Relaxed crystal structures

CaIn2Te (P4/mmm), relaxed in r2SCAN+rVV10:
{"group": "P4/mmm", "cell": {"a": 4.389, "c": 18.559}, "sites": [["Ca", "1a", 0, 0, 0], ["Te", "1c", 0.5, 0.5, 0], ["Te", "2g", 0, 0, 0.1713], ["Ca", "2h", 0.5, 0.5, 0.1732], ["In", "2g", 0, 0, 0.344], ["In", "2h", 0.5, 0.5, 0.3664], ["In", "2e", 0, 0.5, 0.5]]}

CaIn2Te (I4/mmm), relaxed in PBEsol:
{"group": "I4/mmm", "cell": {"a": 4.341, "c": 12.802}, "sites": [["Ca", "2a", 0, 0, 0], ["Te", "2b", 0, 0, 0.5], ["In", "4e", 0, 0, 0.2614]]}

YIn2Te (P4/mmm), relaxed in r2SCAN+rVV10:
{"group": "P4/mmm", "cell": {"a": 4.349, "c": 17.906}, "sites": [["Y", "1a", 0, 0, 0], ["Te", "1c", 0.5, 0.5, 0], ["Te", "2g", 0, 0, 0.1723], ["Y", "2h", 0.5, 0.5, 0.1736], ["In", "2g", 0, 0, 0.3581], ["In", "2h", 0.5, 0.5, 0.3553], ["In", "2e", 0, 0.5, 0.5]]}

PtInTe (F-43m), relaxed in PBEsol:
{"group": "F-43m", "cell": {"a": 6.531}, "sites": [["In", "4a", 0, 0, 0], ["Te", "4b", 0.5, 0.5, 0.5], ["Pt", "4c", 0.25, 0.25, 0.25]]}

MgIn2Te (P4/mmm), relaxed in r2SCAN+rVV10:
{"group": "P4/mmm", "cell": {"a": 4.202, "c": 18.223}, "sites": [["Mg", "1a", 0, 0, 0], ["Te", "1c", 0.5, 0.5, 0], ["Te", "2g", 0, 0, 0.1623], ["Mg", "2h", 0.5, 0.5, 0.163], ["In", "2g", 0, 0, 0.3305], ["In", "2h", 0.5, 0.5, 0.3571], ["In", "2e", 0, 0.5, 0.5]]}

CaIn2Te (P4/mmm), relaxed in PBEsol:
{"group": "P4/mmm", "cell": {"a": 4.367, "c": 18.421}, "sites": [["Ca", "1a", 0, 0, 0], ["Te", "1c", 0.5, 0.5, 0], ["Te", "2g", 0, 0, 0.1712], ["Ca", "2h", 0.5, 0.5, 0.1726], ["In", "2g", 0, 0, 0.3443], ["In", "2h", 0.5, 0.5, 0.3657], ["In", "2e", 0, 0.5, 0.5]]}

CaIn2Te (I4/mmm), relaxed in PBEsol:
{"group": "I4/mmm", "cell": {"a": 4.354, "c": 11.691}, "sites": [["Ca", "2a", 0, 0, 0], ["Te", "2b", 0, 0, 0.5], ["In", "4d", 0, 0.5, 0.25]]}

MgIn2Te (I4/mmm), relaxed in PBEsol:
{"group": "I4/mmm", "cell": {"a": 4.224, "c": 12.285}, "sites": [["Mg", "2a", 0, 0, 0], ["Te", "2b", 0, 0, 0.5], ["In", "4e", 0, 0, 0.252]]}

CaIn2Te (I4/mmm), relaxed in r2SCAN+rVV10:
{"group": "I4/mmm", "cell": {"a": 4.37, "c": 12.835}, "sites": [["Ca", "2a", 0, 0, 0], ["Te", "2b", 0, 0, 0.5], ["In", "4e", 0, 0, 0.2606]]}
